Relaxed structures: In0.5Al0.4375Ga0.0625As/In0.1875Al0.5625Ga0.25As on In0.25Al0.75As(110)

Each layer is strained to the substrate's lattice, and an alloy is one quasirandom cell.

Bulk In0.5Al0.4375Ga0.0625As, strained in its (110) plane (7 Al, 16 As, 1 Ga and 8 In atoms), relaxed in r2SCAN+rVV10:
32
Lattice="8.1614 0 0 0 11.542 0 0 0 8.3945" pbc="T T T"
As 2.039 4.316 1.048
As 6.011 9.979 1.046
In 4.119 5.844 1.089
In 8.119 5.84 1.088
Al 4.113 11.497 1.078
In 8.125 11.508 1.086
As 6.119 4.196 1.157
As 2.145 10.087 1.157
As 4.194 1.309 3.149
As 0 7.432 3.148
In 2.081 2.846 3.185
Al 6.089 2.839 3.179
Al 2.075 8.723 3.179
Al 6.089 8.72 3.175
As 8.059 1.425 3.267
As 4.083 7.316 3.264
As 6.01 4.312 5.129
As 2.041 10.198 5.13
As 2.144 4.433 5.248
Al 4.117 5.833 5.215
In 8.121 5.84 5.209
As 6.119 10.089 5.242
Al 4.112 11.501 5.219
Al 8.129 11.503 5.219
As 0.002 1.313 7.239
As 4.186 7.201 7.241
As 4.083 1.198 7.346
In 2.08 2.847 7.308
In 6.084 2.851 7.308
As 8.059 7.315 7.347
In 2.076 8.732 7.308
Ga 6.085 8.713 7.309

Bulk In0.1875Al0.5625Ga0.25As, strained in its (110) plane (9 Al, 16 As, 4 Ga and 3 In atoms), relaxed in r2SCAN+rVV10:
32
Lattice="8.1614 0 0 0 11.542 0 0 0 8.0922" pbc="T T T"
As 1.945 4.332 0.918
As 6.22 4.249 1.015
In 4.101 5.784 1.001
Al 8.145 5.785 0.992
As 1.946 10.019 1.014
As 6.217 9.993 1.005
In 4.094 11.514 0.992
Al 8.146 11.508 0.99
As 8.064 1.334 3.038
As 0 7.192 3.044
As 4.178 1.444 3.132
In 2.009 2.876 3.065
Al 6.153 2.877 3.064
As 4.081 7.301 3.129
Al 2.01 8.648 3.067
Al 6.151 8.648 3.071
As 2.033 4.439 5.146
As 6.136 4.357 5.054
Ga 4.097 5.802 5.08
Al 8.15 5.793 5.073
As 2.029 10.128 5.055
As 6.131 10.105 5.072
Al 4.095 11.523 5.078
Al 8.147 11.517 5.07
As 4.079 1.529 6.988
Ga 2.011 2.891 7.045
Ga 6.15 2.888 7.049
As 4.088 7.324 6.997
Ga 2.004 8.657 7.049
As 0.001 1.423 7.064
As 8.142 7.217 7.068
Al 6.148 8.658 7.051

A superlattice of the two layers (32 Al, 64 As, 10 Ga and 22 In atoms), relaxed in r2SCAN:
128
Lattice="8.1614 0 0 0 11.542 0 0 0 32.9733" pbc="T T T"
As 2.041 4.237 0.991
In 8.142 5.804 1.027
As 2.144 10.047 1.036
As 6.124 4.158 1.068
In 4.102 5.799 1.081
As 6.022 10.022 1.062
Al 4.098 11.525 1.059
In 8.152 11.539 1.059
As 4.189 1.288 3.149
Al 6.089 2.822 3.122
As 0.002 7.407 3.091
Al 2.075 8.715 3.105
In 2.079 2.824 3.165
As 4.084 7.302 3.237
Al 6.094 8.712 3.156
As 8.06 1.409 3.266
As 6.008 4.299 5.077
As 2.041 10.17 5.08
As 2.147 4.427 5.213
Al 4.119 5.827 5.19
In 8.121 5.828 5.169
As 6.123 10.064 5.228
Al 4.113 11.473 5.201
Al 8.132 11.479 5.207
As 0.005 1.292 7.225
As 4.193 7.182 7.221
As 4.085 1.184 7.311
In 2.08 2.834 7.27
In 6.09 2.837 7.263
As 8.062 7.287 7.32
In 2.077 8.707 7.269
Ga 6.095 8.692 7.292
As 2.041 4.294 9.411
As 6.016 9.962 9.417
Al 4.115 11.474 9.426
As 6.123 4.172 9.517
In 4.122 5.822 9.46
In 8.123 5.822 9.469
As 2.147 10.064 9.517
In 8.129 11.492 9.474
As 4.202 1.279 11.487
In 2.089 2.818 11.543
Al 6.093 2.816 11.542
As 0.003 7.42 11.531
Al 2.077 8.709 11.547
Al 6.093 8.705 11.545
As 4.087 7.299 11.631
As 8.064 1.405 11.667
As 6.02 4.298 13.488
As 2.038 10.169 13.514
As 2.141 4.418 13.594
Al 4.12 5.82 13.585
In 8.125 5.82 13.588
As 6.132 10.062 13.618
Al 4.116 11.478 13.553
Al 8.134 11.486 13.626
As 4.08 1.304 15.576
As 4.185 7.222 15.59
As 8.159 1.216 15.717
In 2.016 2.859 15.671
In 6.142 2.864 15.687
In 2.024 8.682 15.687
Ga 6.139 8.665 15.674
As 8.056 7.18 15.81
As 1.935 4.416 17.757
In 4.111 5.83 17.796
Al 8.117 5.822 17.85
As 6.204 9.955 17.778
In 4.108 11.492 17.805
Al 8.121 11.474 17.81
As 6.214 4.291 17.896
As 1.943 10.062 17.92
As 8.047 1.351 19.83
As 4.171 1.469 19.922
In 1.995 2.899 19.866
Al 6.145 2.895 19.907
As 8.154 7.22 19.891
As 4.075 7.323 19.94
Al 2.005 8.662 19.923
Al 6.143 8.658 19.876
Al 4.089 0.007 21.882
As 6.132 4.373 21.891
Ga 4.09 5.813 21.887
Al 8.144 5.807 21.902
As 6.124 10.131 21.87
As 2.025 10.153 21.89
Al 8.142 11.539 21.871
As 2.026 4.447 21.963
As 4.076 1.539 23.811
As 4.086 7.341 23.804
As 8.157 1.438 23.869
Ga 2.009 2.902 23.865
Ga 6.145 2.9 23.877
As 8.138 7.24 23.886
Ga 2.004 8.677 23.875
Al 6.142 8.682 23.856
As 1.942 4.351 25.828
As 6.218 4.266 25.93
In 4.1 5.804 25.907
Al 8.142 5.801 25.893
As 1.943 10.038 25.93
As 6.214 10.01 25.91
In 4.092 11.535 25.924
Al 8.142 11.524 25.884
As 8.06 1.353 27.925
As 0 7.199 27.941
In 2.002 2.901 27.983
Al 6.155 2.9 27.982
As 4.081 7.323 28.036
Al 2.007 8.662 27.974
Al 6.155 8.662 27.977
As 4.177 1.476 28.072
As 2.039 10.156 29.946
As 6.128 4.376 29.977
Ga 4.099 5.819 29.982
Al 8.151 5.818 29.979
As 6.128 10.129 29.972
Al 4.099 11.538 30.009
Al 8.148 11.535 29.953
As 2.043 4.458 30.075
As 0.005 1.512 31.878
As 4.1 7.308 31.919
As 8.153 7.347 31.887
Ga 2.06 8.702 31.942
As 4.085 1.427 32.015
Ga 2.064 2.879 31.954
Ga 6.107 2.875 31.951
Al 6.112 8.705 31.966
